Relaxed structures from a DFT study of one HF molecule on free-standing monolayer 1H-MoS2 with one S vacancy in the upper face

They can include metastable forms, forms that only their symmetry keeps from distorting, and reference structures, such as a clean host or a free molecule. Many lattices were held, and may come from another functional. Learned potentials proposed many of the starting structures, and made any amorphous part.

A sheet (1 F, 1 H, 27 Mo and 53 S atoms), relaxed in r2SCAN+rVV10:
82
Lattice="14.2902 8.2505 0 -14.2902 8.2505 0 0 0 17" pbc="T T F"
S 0.006 16.481 6.022
S -1.597 2.713 6.072
S 1.607 2.714 6.071
S -6.347 5.483 6.129
S -3.173 5.477 6.124
S 0.005 5.48 6.112
S 3.183 5.478 6.124
S 6.357 5.483 6.129
S -7.936 8.236 6.125
S -4.759 8.232 6.135
S -1.584 8.231 6.129
S 1.594 8.232 6.129
S 4.769 8.232 6.136
S 7.947 8.237 6.125
S -11.118 8.253 6.072
S 11.129 8.253 6.072
S -9.519 10.983 6.122
S -6.345 10.982 6.13
S -3.166 10.982 6.125
S 0.005 10.979 6.124
S 3.175 10.982 6.126
S 6.354 10.981 6.13
S 9.53 10.983 6.122
S -4.757 13.733 6.113
S -1.56 13.728 6.072
S 1.57 13.728 6.073
S 4.767 13.732 6.113
Mo 0.005 3.61 7.637
Mo -12.744 9.121 7.593
Mo 12.755 9.121 7.593
Mo -3.136 14.669 7.638
Mo 0.005 14.703 7.594
Mo 3.147 14.668 7.638
Mo -3.16 3.631 7.672
Mo 3.17 3.631 7.672
Mo -7.943 6.402 7.681
Mo -4.757 6.394 7.69
Mo -1.582 6.388 7.68
Mo 1.592 6.388 7.68
Mo 4.767 6.394 7.69
Mo 7.954 6.403 7.681
Mo -9.542 9.149 7.672
Mo -6.351 9.149 7.691
Mo 0.005 9.149 7.687
Mo 6.361 9.149 7.691
Mo 9.553 9.149 7.673
Mo -3.168 9.152 7.69
Mo 3.178 9.152 7.691
Mo -7.935 11.898 7.686
Mo -4.75 11.905 7.682
Mo -1.573 11.916 7.674
Mo 1.583 11.916 7.674
Mo 4.76 11.904 7.682
Mo 7.945 11.898 7.687
S -1.537 2.653 9.194
S 1.547 2.654 9.194
S 0.004 5.439 9.219
S -6.354 5.483 9.244
S -3.16 5.461 9.24
S 3.17 5.461 9.24
S 6.364 5.483 9.244
S -11.2 8.232 9.195
S -7.956 8.233 9.241
S -4.759 8.231 9.249
S -1.58 8.224 9.244
S 1.59 8.224 9.245
S 4.769 8.231 9.249
S 7.967 8.233 9.241
S 11.212 8.232 9.195
S -9.535 10.975 9.238
S -6.341 10.988 9.245
S -3.158 11 9.242
S 0.005 10.996 9.239
S 3.168 11 9.242
S 6.351 10.988 9.245
S 9.545 10.975 9.238
S -4.721 13.754 9.221
S -1.538 13.811 9.196
S 1.548 13.812 9.196
S 4.731 13.754 9.221
H 0.022 16.481 10.036
F 0.002 0.03 10.978
